GeAlAsSe (P4/mmm)

This crystal was derived from SnAlAsSe (P4/mmm; itself a randomly generated crystal) by replacing Sn by Ge.

Structure relaxed by PBE in the program VASP. Relaxed separately: the machine-learned potential PET-OMat-S, r2SCAN (VASP) and PBEsol (GPAW).

Computing times, on virtual CPUs of a shared server
Method | k-points | One run
PBE (VASP) | 9×9×6 | not given
PBEsol (GPAW) | 9×9×6 | 44 s on 2 CPUs
r2SCAN (VASP) | 9×9×6 | not given
PET-OMat-S | n/a | under 1 s on 1 CPU
One run is the wall time to compute the 4-atom cell from scratch, at fixed geometry with those k-points, plus any analysis of its bands, orbitals and charges, which differs between methods.

The density of states is a broadened average over interpolated bands, and can be 20% or more from the value at the Fermi level itself. PBE: This metal's phonons change too much with the k-mesh or smearing to give. The Fermi velocity is from interpolated bands, which at times puts it 10 to 20% too low.

The crystal is tetragonal (P4/mmm). Its primitive cell in JSON:
{"lattice_angstrom": [[3.8734, 0.0, 0.0], [0.0, 3.8734, 0.0], [0.0, 0.0, 5.4265]], "species": ["Al", "As", "Se", "Ge"], "fractional": [[0.0, 0.0, 0.0], [0.5, 0.5, 0.0], [0.0, 0.0, 0.5], [0.5, 0.5, 0.5]]}

Formation energy (eV/atom): PBE gives −0.206, PET-OMat-S gives −0.193, r2SCAN gives −0.206, PBEsol gives −0.250
Volume per atom (Å³): PBE gives 20.35, PET-OMat-S gives 20.37, r2SCAN gives 19.86, PBEsol gives 19.53
Bulk modulus (GPa): PBE gives 70, PET-OMat-S gives 71
Density of states at E_F (states/eV per atom): PBE gives 0.20, r2SCAN gives 0.18, PBEsol gives 0.20
Shear modulus (GPa): PBE gives 48, PET-OMat-S gives 42
Debye temperature from elasticity (K): PBE gives 368, PET-OMat-S gives 347
Mean Fermi velocity (10⁵ m/s): PBE gives 9.4, r2SCAN gives 10.2, PBEsol gives 9.1

It has no band gap in PBE.

At 0 K, PBE finds no imaginary vibration at the zone centre, though PET-OMat-S finds a vibration that is very soft or unstable.